Relaxed point defects in ZnGeN2 (Pna21)

Each is one defect in a periodic cell, named by the atoms that it adds and removes. Nearby atoms may have rearranged, and its site needn't be the most stable one. Unless it was free, the lattice is the bulk crystal's, which may come from another functional.

N in place of one Ge atom (Ge15N33Zn16, charge -4, atomic moments summing to 0.7 μB), loosely relaxed in r2SCAN:
64
Lattice="-5.4467 -6.425 5.1875 5.4467 -6.425 5.1875 -5.4467 6.425 5.1875" pbc="T T T"
Zn -0.459 -0.769 2.6
N -0.382 -3.964 4.478
N -3.07 0.698 4.463
N -0.486 -0.917 4.623
N -3.08 -2.345 4.68
Zn 0.431 -5.682 5.172
Zn -5.017 -5.545 5.237
Zn 3.258 -3.974 5.22
Ge 0.406 -2.441 5.215
N -4.361 -1.78 5.229
Ge -2.239 -0.791 5.22
Zn -4.973 0.618 5.211
Zn -2.338 2.408 5.213
Ge -5.049 4.016 5.215
Zn -2.301 -4.054 5.261
N -4.573 -2.052 6.491
N -2.432 -7.167 7.034
N 3.071 -7.193 7.076
N 0.327 -2.55 7.084
N -2.236 -0.654 7.086
N -5.107 3.919 7.084
N 0.527 -5.577 7.183
N -4.963 -5.527 7.245
N 3.199 -4.151 7.229
N -4.921 0.877 7.239
N -2.249 2.326 7.224
N -2.185 -4.173 7.279
Zn -5.85 -0.986 7.623
Zn -3.192 -8.85 7.811
Zn -0.479 -7.319 7.796
Ge -3.205 -5.652 7.838
Ge 2.295 -5.648 7.782
Ge -0.415 -4.109 7.84
Ge -5.845 -3.816 7.792
Zn -3.146 -2.427 7.762
Zn -0.401 -0.808 7.848
Ge -3.145 0.797 7.813
Ge -5.872 2.375 7.792
Zn 2.209 -8.873 7.872
N -0.887 -6.775 9.529
N -0.447 -10.482 9.634
N -3.329 -5.657 9.702
N -0.354 -3.923 9.69
N -8.535 0.693 9.664
N -3.131 0.676 9.677
N -3.288 -8.75 9.829
N -5.929 -3.99 9.785
N -3.267 -2.358 9.807
N -8.739 -2.323 9.796
N -5.995 -0.941 9.776
N -0.545 -0.905 9.856
Ge -2.378 -7.165 10.342
Zn -5.116 -5.622 10.448
Zn -2.271 -4.08 10.358
Ge -5.067 -2.478 10.378
Ge -7.768 -0.832 10.373
Ge -2.329 -0.838 10.393
N -2.377 -7.169 12.243
N -5.086 -2.54 12.256
N -4.902 -5.564 12.433
N -2.199 -4.128 12.411
Zn -3.173 -8.887 12.947
Ge -3.141 -5.644 12.987
Ge -5.899 -4.059 13.055

N in place of one Ge atom (Ge15N33Zn16, charge -6, atomic moments summing to 0.7 μB), loosely relaxed in r2SCAN:
64
Lattice="-5.4467 -6.425 5.1875 5.4467 -6.425 5.1875 -5.4467 6.425 5.1875" pbc="T T T"
Zn -0.525 -0.817 2.716
N -2.535 -2.554 4.262
N -3.049 0.686 4.418
N -0.244 -4.025 4.512
N -0.544 -0.872 4.731
Zn 0.5 -5.699 5.192
Zn -5.009 -5.533 5.236
Zn -2.274 -4.111 5.249
Zn 3.24 -3.965 5.199
Ge 0.351 -2.411 5.215
Ge -2.507 -1 5.198
Zn -5.016 0.64 5.205
Zn -2.327 2.339 5.205
Ge -5.046 4.01 5.226
N -4.361 -1.205 5.645
N -4.694 -1.831 6.74
N -2.428 -7.209 7.03
N 3.079 -7.168 7.022
N 0.345 -2.57 7.094
N -2.211 -0.721 7.131
N -5.128 3.928 7.094
N -4.957 -5.644 7.236
N 0.548 -5.585 7.183
N 3.238 -4.137 7.2
N -2.253 2.298 7.228
N -2.193 -4.212 7.269
N -4.945 0.95 7.266
Zn 2.195 -8.894 7.74
Ge -5.747 -3.862 7.716
Zn -3.218 -8.88 7.818
Zn -0.442 -7.334 7.764
Ge 2.333 -5.638 7.773
Ge -0.414 -4.124 7.827
Zn -3.182 -2.477 7.789
Zn -5.966 -0.81 7.764
Zn -0.397 -0.825 7.815
Ge -3.157 0.739 7.778
Ge -3.204 -5.7 7.857
Ge -5.91 2.415 7.852
N -0.984 -6.678 9.411
N -8.537 0.652 9.647
N -3.091 0.672 9.65
N -0.426 -10.419 9.66
N -3.383 -5.646 9.718
N -5.934 -3.959 9.724
N -0.361 -3.91 9.674
N -3.309 -8.736 9.833
N -8.729 -2.362 9.804
N -3.242 -2.361 9.843
N -5.996 -0.928 9.814
N -0.502 -0.902 9.84
Ge -2.405 -7.154 10.326
Zn -2.262 -4.108 10.329
Ge -5.059 -2.484 10.345
Ge -7.781 -0.862 10.381
Ge -2.288 -0.825 10.366
Zn -5.188 -5.614 10.453
N -2.422 -7.177 12.235
N -5.111 -2.555 12.215
N -2.178 -4.202 12.331
N -4.922 -5.54 12.449
Zn -3.166 -8.909 12.943
Ge -3.16 -5.636 12.971
Ge -5.91 -4.051 13.072

Zn in place of one N atom (Ge16N31Zn17, charge +3), loosely relaxed in r2SCAN:
64
Lattice="-5.4467 -6.425 5.1875 5.4467 -6.425 5.1875 -5.4467 6.425 5.1875" pbc="T T T"
Zn -0.785 -1.335 2.905
N -0.352 -3.917 4.487
N -3.077 0.732 4.505
N -3.24 -2.299 4.643
N -0.528 -0.901 4.745
Zn 0.465 -5.613 5.206
Zn -2.246 -3.987 5.201
Zn 3.177 -3.989 5.191
Ge -5.022 -2.375 5.185
Zn -4.99 0.815 5.198
Zn -2.276 2.426 5.205
Ge -4.987 4.004 5.222
Ge 0.458 -2.431 5.252
Ge -2.329 -0.786 5.269
Zn -5.413 -6.072 6.677
N -2.355 -7.139 7.053
N 3.133 -7.081 7.081
N -5.06 -2.487 7.06
N 0.38 -2.5 7.113
N -2.345 -0.707 7.126
N -5.055 3.909 7.094
N 0.528 -5.519 7.233
N -2.203 -4.091 7.225
N 3.226 -4.093 7.226
N -4.894 0.873 7.221
N -2.215 2.341 7.213
Zn -0.454 -0.811 7.744
Zn 2.23 -8.859 7.804
Zn -3.164 -8.824 7.813
Zn -0.438 -7.195 7.798
Ge -3.072 -5.617 7.811
Ge 2.282 -5.594 7.842
Ge -0.415 -4.018 7.818
Zn -3.17 -2.408 7.802
Zn -5.887 -0.781 7.79
Ge -3.131 0.824 7.818
Ge -5.829 2.351 7.812
Ge -5.942 -3.878 7.853
N -0.395 -10.288 9.62
N -8.427 0.738 9.603
N -3.102 -5.694 9.664
N -5.793 -3.915 9.686
N -0.362 -3.901 9.675
N -3.075 0.744 9.681
N -3.243 -8.736 9.826
N -0.517 -7.292 9.809
N -8.679 -2.302 9.822
N -3.215 -2.3 9.826
N -5.948 -0.879 9.806
N -0.468 -0.813 9.995
Ge -2.289 -7.235 10.369
Zn -4.987 -5.623 10.398
Zn -2.251 -3.992 10.373
Ge -4.991 -2.366 10.376
Ge -7.714 -0.8 10.368
Ge -2.322 -0.779 10.386
N -2.33 -7.143 12.228
N -5.063 -2.441 12.236
N -2.152 -4.058 12.394
N -4.899 -5.498 12.482
Ge -3.049 -5.592 12.906
Ge -5.901 -3.935 12.92
Zn -3.183 -8.788 12.995
Zn -4.905 -5.558 14.815

Zn in place of one N atom (Ge16N31Zn17, charge +5), loosely relaxed in r2SCAN:
64
Lattice="-5.4467 -6.425 5.1875 5.4467 -6.425 5.1875 -5.4467 6.425 5.1875" pbc="T T T"
Zn -0.646 -1.1 2.691
N -0.228 -3.934 4.428
N -3.09 0.721 4.481
N -3.114 -5.643 4.555
N -3.257 -2.325 4.65
N -0.522 -0.896 4.63
Zn -2.032 -3.917 4.998
Ge -5.071 -2.312 5.095
Zn 0.498 -5.633 5.201
Zn 3.166 -4.018 5.173
Ge 0.474 -2.396 5.185
Ge -2.31 -0.788 5.214
Zn -4.977 0.825 5.191
Ge -5.026 3.989 5.2
Zn -2.344 2.411 5.258
Zn -4.011 -4.337 6.154
N -4.984 -2.715 6.997
N 0.352 -2.496 7.039
N -2.379 -7.189 7.084
N 3.09 -7.117 7.073
N -2.371 -0.726 7.065
N -5.046 3.912 7.057
N 0.505 -5.544 7.219
N -2.224 -4.112 7.216
N 3.151 -4.093 7.199
N -4.889 0.858 7.198
N -2.21 2.319 7.245
N -7.613 2.34 7.268
Zn -0.506 -0.853 7.722
Zn -3.182 -8.873 7.83
Zn 2.258 -8.84 7.784
Zn -0.398 -7.233 7.789
Ge 2.267 -5.637 7.823
Ge -0.357 -4.005 7.795
Zn -5.901 -0.691 7.848
Ge -3.129 0.796 7.807
Ge -5.806 2.37 7.757
Zn -3.136 -2.338 7.893
Ge -2.738 -5.702 8.01
Ge -6.183 -3.705 7.965
N -0.384 -3.943 9.648
N -0.356 -10.341 9.66
N -5.85 -3.914 9.718
N -3.07 0.715 9.666
N -3.209 -8.728 9.842
N -0.565 -7.256 9.822
N -3.088 -5.69 9.766
N -8.704 -2.3 9.827
N -0.591 -0.999 9.789
N -5.989 -0.89 9.83
N -3.271 -2.323 9.859
Zn -5.037 -5.637 10.391
Zn -2.25 -3.954 10.441
Ge -5.023 -2.374 10.428
Ge -7.761 -0.805 10.393
Ge -2.332 -0.804 10.4
Ge -2.307 -7.253 10.476
N -2.333 -7.139 12.332
N -5.079 -2.483 12.278
N -4.922 -5.539 12.464
Ge -5.893 -3.998 12.943
Zn -3.273 -8.771 13.012
Ge -3.125 -5.577 12.977
Zn -5.151 -5.784 14.981

Zn in place of one N atom (Ge16N31Zn17, charge -1), loosely relaxed in r2SCAN:
64
Lattice="-5.4467 -6.425 5.1875 5.4467 -6.425 5.1875 -5.4467 6.425 5.1875" pbc="T T T"
Zn -0.49 -0.826 2.622
N -0.362 -3.927 4.483
N -3.193 -2.328 4.481
N -3.127 0.68 4.483
N -0.516 -0.927 4.63
Ge -5.025 -2.385 5.03
Zn -5.008 -5.574 5.203
Zn 0.479 -5.608 5.208
Zn -2.291 -3.987 5.182
Zn 3.236 -4.026 5.199
Ge 0.434 -2.416 5.217
Ge -2.303 -0.839 5.167
Zn -5.024 0.753 5.19
Zn -2.338 2.391 5.203
Ge -5.039 4.027 5.191
N -2.236 -0.647 7.032
N -2.422 -7.14 7.076
N 3.072 -7.144 7.078
N 0.371 -2.512 7.082
N -5.088 3.971 7.054
N -4.95 -5.637 7.236
N 0.472 -5.551 7.21
N 3.149 -4.187 7.23
N -2.229 -4.082 7.231
Zn -4.996 -2.283 7.209
N -4.894 1.029 7.193
N -2.234 2.332 7.214
Zn 2.24 -8.866 7.678
Zn -0.501 -7.266 7.661
Zn -3.191 -8.842 7.809
Ge 2.229 -5.667 7.811
Ge -3.189 -5.619 7.807
Ge -0.43 -4.038 7.793
Zn -0.386 -0.786 7.801
Ge -3.138 0.805 7.777
Ge -5.862 2.481 7.803
Ge -5.954 -4.136 7.856
Zn -2.86 -2.299 7.96
Zn -5.921 -0.44 7.993
N -0.376 -10.38 9.526
N -0.561 -7.269 9.641
N -3.096 0.702 9.646
N -3.096 -5.714 9.67
N -0.36 -3.93 9.654
N -8.541 0.72 9.664
N -3.238 -8.755 9.842
N -5.894 -4.052 9.776
N -8.716 -2.316 9.805
N -0.531 -0.882 9.816
N -3.185 -2.357 9.926
N -6.014 -0.865 9.927
Ge -5.045 -2.455 10.267
Ge -2.264 -7.236 10.359
Zn -4.982 -5.686 10.395
Zn -2.24 -4.063 10.408
Ge -7.799 -0.808 10.417
Ge -2.298 -0.792 10.416
N -5.092 -2.522 12.16
N -2.286 -7.152 12.253
N -4.875 -5.567 12.392
N -2.172 -4.133 12.416
Ge -5.876 -4.046 12.874
Zn -3.136 -8.861 12.961
Ge -3.124 -5.631 12.984

Zn in place of one N atom (Ge16N31Zn17, charge -3), loosely relaxed in r2SCAN:
64
Lattice="-5.4467 -6.425 5.1875 5.4467 -6.425 5.1875 -5.4467 6.425 5.1875" pbc="T T T"
Zn -0.638 -1.051 2.729
N -0.351 -3.951 4.487
N -3.071 0.702 4.475
N -3.258 -2.352 4.651
N -0.574 -0.973 4.751
Zn -4.996 -5.638 4.894
Zn -2.274 -4.044 5.25
Zn 3.21 -4.006 5.235
Ge -5.037 -2.44 5.222
Ge 0.451 -2.437 5.224
Ge -2.341 -0.83 5.241
Zn -4.973 0.799 5.201
Zn -2.309 2.438 5.2
Ge -5.04 4.087 5.242
Zn 0.471 -5.619 5.251
N 2.922 -7.2 7.027
N -2.144 -7.163 7.093
Zn -5.045 -5.806 7.056
N 0.424 -2.459 7.076
N -5.118 -2.382 7.073
N -2.417 -0.715 7.089
N -5.087 3.815 7.083
N -4.925 0.857 7.232
N -2.253 2.331 7.218
N 0.581 -5.498 7.262
N -2.048 -4.054 7.25
N 3.119 -3.975 7.254
Zn -0.49 -0.795 7.667
Zn 2.242 -8.881 7.824
Zn -3.199 -8.732 7.773
Zn -0.331 -7.212 7.818
Ge -3.056 -5.598 7.804
Ge 2.372 -5.588 7.787
Ge -5.911 -3.987 7.787
Ge -0.324 -3.974 7.832
Zn -3.213 -2.48 7.776
Zn -5.928 -0.775 7.82
Ge -3.162 0.816 7.813
Ge -5.873 2.34 7.81
N -0.413 -10.303 9.557
N -0.613 -0.988 9.649
N -8.46 0.735 9.552
N -2.966 -5.676 9.737
N -0.289 -3.912 9.695
N -5.891 -3.84 9.721
N -3.09 0.735 9.675
N -3.236 -8.73 9.802
N -0.48 -7.324 9.824
N -3.266 -2.319 9.797
N -5.958 -0.843 9.824
N -8.708 -2.255 9.877
Zn -4.982 -5.619 10.137
Ge -2.259 -7.233 10.385
Zn -2.214 -3.963 10.362
Ge -5.033 -2.371 10.392
Ge -2.309 -0.81 10.368
Ge -7.737 -0.749 10.43
N -2.348 -7.143 12.243
N -5.045 -2.495 12.246
N -4.937 -5.515 12.346
N -2.188 -4.081 12.392
Ge -3.141 -5.606 12.892
Ge -5.904 -3.987 12.896
Zn -3.197 -8.754 13.051

Zn in place of one N atom (Ge16N31Zn17, charge +2, atomic moments summing to 0.8 μB), loosely relaxed in r2SCAN:
64
Lattice="-5.4467 -6.425 5.1875 5.4467 -6.425 5.1875 -5.4467 6.425 5.1875" pbc="T T T"
Zn -0.762 -1.268 2.855
N -0.35 -3.917 4.489
N -3.08 0.732 4.5
N -3.239 -2.309 4.647
N -0.53 -0.891 4.722
Zn 0.465 -5.615 5.214
Zn -2.243 -3.994 5.217
Zn 3.167 -3.985 5.214
Ge -5.019 -2.388 5.206
Ge 0.451 -2.42 5.246
Zn -4.989 0.814 5.198
Zn -2.277 2.431 5.2
Ge -4.992 4.014 5.231
Ge -2.331 -0.788 5.256
Zn -5.276 -5.943 6.741
N -2.246 -7.196 7.063
N 3.096 -7.085 7.086
N -5.081 -2.496 7.072
N 0.345 -2.482 7.102
N -2.365 -0.719 7.116
N -5.054 3.91 7.1
N 0.522 -5.52 7.236
N -2.195 -4.117 7.235
N 3.116 -4.012 7.244
N -4.899 0.875 7.224
N -2.215 2.328 7.212
Zn 2.24 -8.853 7.806
Zn -3.152 -8.823 7.808
Zn -0.39 -7.213 7.809
Ge -3.069 -5.685 7.778
Ge 2.276 -5.568 7.832
Ge -0.422 -4.017 7.814
Ge -6.002 -3.93 7.812
Zn -3.185 -2.439 7.799
Zn -5.887 -0.795 7.784
Zn -0.481 -0.809 7.752
Ge -3.136 0.816 7.817
Ge -5.829 2.358 7.816
N -0.398 -10.295 9.62
N -8.428 0.733 9.611
N -3.079 -5.702 9.66
N -5.809 -3.91 9.673
N -0.352 -3.898 9.676
N -3.074 0.744 9.68
N -3.247 -8.73 9.822
N -0.505 -7.303 9.821
N -8.685 -2.29 9.836
N -3.211 -2.302 9.824
N -5.936 -0.878 9.796
N -0.481 -0.823 9.974
Ge -2.283 -7.232 10.371
Zn -4.976 -5.609 10.378
Zn -2.248 -4 10.363
Ge -4.994 -2.38 10.362
Ge -7.694 -0.805 10.386
Ge -2.321 -0.778 10.397
N -2.332 -7.138 12.231
N -5.041 -2.463 12.226
N -2.149 -4.056 12.394
N -4.9 -5.503 12.483
Ge -3.047 -5.589 12.911
Ge -5.9 -3.937 12.919
Zn -3.23 -8.749 13.011
Zn -4.921 -5.584 14.821

Zn in place of one N atom (Ge16N31Zn17, charge -2, atomic moments summing to 0.6 μB), loosely relaxed in r2SCAN:
64
Lattice="-5.4467 -6.425 5.1875 5.4467 -6.425 5.1875 -5.4467 6.425 5.1875" pbc="T T T"
Zn -0.685 -1.091 2.681
N -0.347 -3.933 4.476
N -3.073 0.715 4.465
N -3.244 -2.342 4.652
N -0.548 -0.926 4.679
Zn -5.023 -5.701 4.859
Zn 0.469 -5.611 5.235
Zn -2.26 -4.035 5.238
Zn 3.208 -4.006 5.234
Ge -5.025 -2.444 5.227
Ge 0.456 -2.415 5.199
Ge -2.327 -0.81 5.217
Zn -4.974 0.795 5.196
Zn -2.321 2.445 5.214
Ge -5.039 4.069 5.22
N 2.949 -7.176 7.031
Zn -5.04 -5.778 7.039
N 0.4 -2.454 7.049
N -2.153 -7.168 7.1
N -5.111 -2.434 7.084
N -2.408 -0.715 7.067
N -5.078 3.84 7.073
N 0.56 -5.503 7.247
N -2.071 -4.061 7.243
N -4.919 0.859 7.228
N -2.24 2.33 7.228
N 3.103 -3.967 7.257
Zn -0.491 -0.796 7.664
Zn 2.242 -8.875 7.821
Zn -3.18 -8.753 7.774
Zn -0.338 -7.214 7.828
Ge -3.032 -5.608 7.826
Ge 2.338 -5.573 7.781
Ge -5.956 -3.985 7.839
Ge -0.341 -3.973 7.815
Zn -3.203 -2.469 7.782
Zn -5.911 -0.792 7.818
Ge -3.153 0.812 7.807
Ge -5.861 2.347 7.803
N -0.394 -10.324 9.585
N -0.627 -1.014 9.636
N -8.474 0.739 9.577
N -2.971 -5.686 9.745
N -0.296 -3.924 9.681
N -3.088 0.733 9.67
N -3.227 -8.728 9.801
N -0.477 -7.333 9.837
N -5.895 -3.843 9.753
N -3.273 -2.323 9.806
N -5.96 -0.845 9.826
N -8.709 -2.254 9.869
Zn -4.963 -5.587 10.224
Ge -2.252 -7.238 10.399
Zn -2.215 -3.965 10.366
Ge -5.037 -2.364 10.407
Ge -7.736 -0.752 10.433
Ge -2.317 -0.813 10.359
N -2.338 -7.14 12.257
N -5.042 -2.493 12.262
N -4.925 -5.514 12.368
N -2.179 -4.079 12.396
Ge -3.127 -5.603 12.912
Ge -5.895 -3.988 12.919
Zn -3.219 -8.743 13.042

Zn in place of one Ge atom (Ge15N32Zn17, charge -2), relaxed in r2SCAN:
64
Lattice="-5.4467 -6.425 5.1875 5.4467 -6.425 5.1875 -5.4467 6.425 5.1875" pbc="T T T"
Zn -0.461 -0.791 2.601
N -0.337 -3.933 4.465
N -3.082 0.71 4.468
N -3.132 -2.334 4.592
N -0.491 -0.872 4.63
Zn -4.998 -5.59 5.183
Zn 0.46 -5.629 5.189
Zn -2.274 -3.987 5.187
Zn 3.211 -4.001 5.184
Zn -5.017 -2.398 5.207
Ge 0.428 -2.397 5.189
Ge -2.294 -0.84 5.173
Zn -5.001 0.765 5.185
Zn -2.279 2.403 5.19
Ge -5.027 4.021 5.193
N -2.383 -7.14 7.058
N 3.091 -7.133 7.054
N 0.36 -2.499 7.06
N -2.346 -0.71 7.056
N -5.089 3.93 7.061
N -4.933 -5.528 7.223
N 0.532 -5.531 7.212
N -2.189 -4.116 7.226
N 3.245 -4.103 7.23
N -5.072 -2.482 7.188
N -4.926 0.895 7.223
N -2.22 2.321 7.203
Zn -3.18 -8.841 7.793
Zn 2.249 -8.832 7.817
Zn -0.468 -7.24 7.815
Ge -3.16 -5.613 7.792
Ge 2.305 -5.617 7.792
Ge -5.858 -3.984 7.802
Ge -0.418 -4.027 7.788
Zn -3.201 -2.411 7.77
Zn -5.906 -0.82 7.772
Zn -0.457 -0.793 7.781
Ge -3.147 0.802 7.781
Ge -5.871 2.403 7.79
N -0.423 -10.442 9.628
N -3.105 0.703 9.65
N -3.129 -5.682 9.655
N -5.837 -3.938 9.686
N -0.355 -3.922 9.654
N -8.527 0.719 9.654
N -3.249 -8.731 9.818
N -0.577 -7.219 9.774
N -8.7 -2.314 9.811
N -3.243 -2.323 9.833
N -5.979 -0.888 9.835
N -0.525 -0.901 9.814
Ge -2.283 -7.201 10.362
Zn -4.997 -5.613 10.385
Zn -2.262 -4.017 10.371
Ge -5.031 -2.414 10.385
Ge -7.753 -0.8 10.384
Ge -2.303 -0.804 10.379
N -2.372 -7.137 12.245
N -5.093 -2.506 12.249
N -4.917 -5.536 12.397
N -2.194 -4.112 12.397
Zn -3.176 -8.834 12.959
Ge -3.149 -5.617 12.972
Ge -5.884 -4.031 13.007

Ge in place of one N atom (Ge17N31Zn16, charge +1, atomic moments summing to 1.4 μB), loosely relaxed in r2SCAN:
64
Lattice="-5.4467 -6.425 5.1875 5.4467 -6.425 5.1875 -5.4467 6.425 5.1875" pbc="T T T"
Zn -0.723 -1.16 2.745
N -0.348 -3.927 4.477
N -3.076 0.723 4.474
N -3.242 -2.327 4.648
N -0.541 -0.904 4.683
Zn 0.47 -5.615 5.21
Zn -2.246 -4.013 5.207
Zn 3.17 -3.994 5.201
Ge -5.022 -2.412 5.199
Ge 0.445 -2.415 5.213
Ge -2.329 -0.799 5.23
Zn -4.981 0.8 5.19
Zn -2.307 2.427 5.217
Ge -5.017 4.017 5.212
N -2.193 -7.208 7.071
N 3.013 -7.136 7.051
Ge -5.068 -5.717 7.067
N -5.092 -2.455 7.07
N 0.353 -2.462 7.065
N -2.386 -0.721 7.084
N -5.066 3.887 7.076
N 0.53 -5.519 7.229
N -2.132 -4.091 7.23
N 3.08 -3.986 7.236
N -4.904 0.881 7.215
N -2.217 2.323 7.221
Zn -0.489 -0.797 7.724
Zn 2.246 -8.868 7.812
Zn -3.162 -8.814 7.791
Zn -0.35 -7.236 7.811
Ge -2.911 -5.672 7.832
Ge 2.287 -5.58 7.802
Ge -0.374 -3.994 7.802
Ge -6.071 -3.835 7.841
Zn -3.185 -2.445 7.789
Zn -5.891 -0.765 7.794
Ge -3.141 0.81 7.805
Ge -5.846 2.361 7.805
N -0.396 -10.318 9.609
N -8.476 0.725 9.615
N -3.026 -5.702 9.701
N -5.854 -3.881 9.697
N -0.334 -3.924 9.666
N -3.078 0.731 9.668
N -3.244 -8.726 9.809
N -0.499 -7.32 9.826
N -8.696 -2.281 9.849
N -3.24 -2.326 9.809
N -5.941 -0.873 9.802
N -0.555 -0.936 9.775
Zn 0.455 -12.076 9.906
Zn -4.974 -5.605 10.326
Ge -2.27 -7.247 10.4
Zn -2.231 -3.989 10.381
Ge -5.007 -2.378 10.386
Ge -7.703 -0.794 10.394
Ge -2.323 -0.805 10.37
N -5.038 -2.497 12.241
N -2.334 -7.137 12.255
N -4.913 -5.518 12.413
N -2.168 -4.079 12.405
Ge -3.104 -5.599 12.928
Ge -5.888 -3.983 12.925
Zn -3.259 -8.734 13.021

Ge in place of one N atom (Ge17N31Zn16, charge +3, atomic moments summing to 1.5 μB), relaxed in r2SCAN:
64
Lattice="-5.4467 -6.425 5.1875 5.4467 -6.425 5.1875 -5.4467 6.425 5.1875" pbc="T T T"
Zn -0.759 -1.244 2.769
N -0.352 -3.921 4.473
N -3.078 0.733 4.479
N -3.236 -2.315 4.643
N -0.522 -0.883 4.66
Zn 0.47 -5.611 5.2
Zn -2.243 -3.999 5.197
Zn 3.17 -3.995 5.188
Ge -5.013 -2.401 5.196
Ge 0.458 -2.42 5.201
Ge -2.328 -0.786 5.226
Zn -4.984 0.796 5.19
Zn -2.312 2.425 5.231
Ge -5.012 4 5.195
Ge -5.134 -5.764 6.934
N -2.265 -7.18 7.072
N 3.066 -7.106 7.051
N -5.072 -2.472 7.075
N 0.369 -2.486 7.055
N -2.374 -0.719 7.078
N -5.054 3.901 7.068
N 0.519 -5.528 7.222
N -2.163 -4.084 7.225
N 3.125 -4.021 7.228
N -4.892 0.882 7.208
N -2.209 2.332 7.229
Zn -0.488 -0.823 7.695
Zn 2.241 -8.864 7.811
Zn -3.158 -8.827 7.801
Zn -0.385 -7.219 7.822
Ge 2.272 -5.583 7.818
Ge -0.383 -4.002 7.802
Zn -3.174 -2.422 7.804
Zn -5.88 -0.753 7.803
Ge -3.129 0.813 7.806
Ge -5.837 2.357 7.805
Ge -2.907 -5.644 7.874
Ge -6.063 -3.784 7.9
N -0.381 -10.332 9.644
N -8.482 0.732 9.637
N -3.052 -5.698 9.715
N -5.841 -3.888 9.724
N -0.345 -3.935 9.662
N -3.077 0.734 9.667
N -3.234 -8.73 9.813
N -0.508 -7.319 9.828
N -8.69 -2.293 9.833
N -3.243 -2.322 9.826
N -0.56 -0.961 9.758
N -5.95 -0.874 9.811
Ge -2.274 -7.251 10.408
Zn -4.981 -5.605 10.38
Zn -2.232 -3.979 10.392
Ge -5.003 -2.363 10.405
Ge -7.714 -0.8 10.382
Ge -2.323 -0.8 10.355
N -2.325 -7.138 12.265
N -5.051 -2.467 12.263
N -2.162 -4.067 12.409
N -4.906 -5.515 12.462
Ge -3.081 -5.592 12.933
Ge -5.889 -3.97 12.939
Zn -3.245 -8.74 13.01
Zn -5 -5.695 14.941

Ge in place of one N atom (Ge17N31Zn16, charge +5), loosely relaxed in r2SCAN:
64
Lattice="-5.4467 -6.425 5.1875 5.4467 -6.425 5.1875 -5.4467 6.425 5.1875" pbc="T T T"
Zn -0.445 -0.817 2.615
N -0.383 -3.919 4.465
N -3.155 0.726 4.5
N -0.56 -0.89 4.629
N -3.364 -2.352 4.947
Zn -2.243 -4.108 5.055
Zn -5.03 -5.616 5.174
Zn 0.431 -5.609 5.161
Zn 3.145 -3.97 5.192
Ge 0.41 -2.401 5.167
Ge -2.3 -0.754 5.168
Zn -5.046 0.832 5.189
Zn -2.339 2.434 5.191
Ge -5.051 4.024 5.203
Ge -3.755 -2.476 6.865
N -2.429 -7.114 7.04
N 0.352 -2.478 7.033
N -2.529 -0.881 7.093
N -5.11 3.928 7.056
N 0.299 -8.938 7.226
N 3.095 -7.082 7.175
N -4.958 -5.508 7.2
N 0.538 -5.516 7.177
N 3.264 -4.055 7.224
N -2.315 -3.992 7.211
N -4.966 0.871 7.207
N -2.277 2.23 7.18
Zn 2.332 -8.88 7.415
Zn -0.575 -7.08 7.665
Ge -0.364 -4.024 7.708
Zn -3.203 -8.858 7.764
Ge -3.199 -5.613 7.795
Ge 2.294 -5.567 7.836
Zn -0.376 -0.787 7.764
Ge -3.22 0.762 7.823
Ge -5.871 2.411 7.797
Ge -5.914 -4.102 7.89
Zn -6.032 -0.64 7.875
Zn -2.073 -2.452 8.648
Ge 0.327 -8.763 9.529
N -0.437 -10.398 9.588
N -3.131 -5.721 9.643
N -0.468 -3.869 9.586
N -8.605 0.685 9.646
N -5.836 -3.91 9.721
N -3.128 0.752 9.676
N -3.277 -8.751 9.779
N -0.585 -7.232 9.753
N -8.746 -2.33 9.798
N -6.014 -0.896 9.843
N -0.619 -0.919 9.79
N -3.251 -2.294 10.157
Ge -2.355 -7.256 10.354
Zn -5 -5.64 10.353
Ge -5.075 -2.375 10.445
Ge -7.82 -0.825 10.373
Zn -2.276 -4.186 10.5
Ge -2.333 -0.668 10.518
N -2.358 -7.168 12.224
N -4.939 -5.578 12.354
N -2.209 -4.161 12.472
Ge -5.973 -4.154 12.904
Zn -3.199 -8.825 12.971
Ge -3.183 -5.665 12.978

Ge in place of one N atom (Ge17N31Zn16, charge -1), loosely relaxed in r2SCAN:
64
Lattice="-5.4467 -6.425 5.1875 5.4467 -6.425 5.1875 -5.4467 6.425 5.1875" pbc="T T T"
Zn -0.658 -1.085 2.733
N -0.35 -3.939 4.478
N -3.072 0.709 4.469
N -3.253 -2.341 4.651
N -0.557 -0.942 4.724
Zn -4.993 -5.636 4.846
Zn 0.473 -5.617 5.223
Zn -2.261 -4.032 5.219
Zn 3.193 -4 5.213
Ge -5.033 -2.424 5.208
Ge 0.444 -2.427 5.217
Ge -2.332 -0.818 5.232
Zn -4.974 0.795 5.198
Zn -2.311 2.431 5.207
Ge -5.037 4.042 5.212
N 2.97 -7.177 7.038
N -2.201 -7.164 7.081
Ge -5.044 -5.759 7.065
N 0.398 -2.47 7.069
N -5.106 -2.411 7.073
N -2.397 -0.713 7.082
N -5.08 3.848 7.067
N 0.552 -5.51 7.239
N -2.092 -4.064 7.238
N 3.133 -4.001 7.247
N -4.915 0.87 7.227
N -2.235 2.327 7.218
Zn -0.483 -0.8 7.7
Zn 2.241 -8.87 7.815
Zn -3.184 -8.781 7.774
Zn -0.361 -7.22 7.809
Ge -2.98 -5.611 7.839
Ge 2.325 -5.596 7.788
Ge -0.35 -3.986 7.814
Ge -5.967 -3.898 7.835
Zn -3.196 -2.445 7.78
Zn -5.91 -0.767 7.807
Ge -3.152 0.813 7.81
Ge -5.861 2.358 7.801
N -0.406 -10.304 9.577
N -8.468 0.727 9.575
N -2.997 -5.686 9.727
N -5.871 -3.859 9.721
N -0.316 -3.932 9.676
N -0.585 -0.971 9.696
N -3.08 0.729 9.673
N -3.243 -8.727 9.802
N -0.495 -7.32 9.823
N -3.259 -2.325 9.802
N -5.953 -0.86 9.817
N -8.704 -2.271 9.86
Zn -4.98 -5.612 10.261
Ge -2.267 -7.24 10.392
Zn -2.224 -3.973 10.379
Ge -5.022 -2.372 10.396
Ge -7.725 -0.771 10.405
Ge -2.309 -0.815 10.367
N -2.344 -7.141 12.248
N -5.056 -2.492 12.247
N -4.926 -5.516 12.373
N -2.182 -4.085 12.4
Ge -3.129 -5.606 12.912
Ge -5.896 -3.989 12.914
Zn -3.212 -8.761 13.028
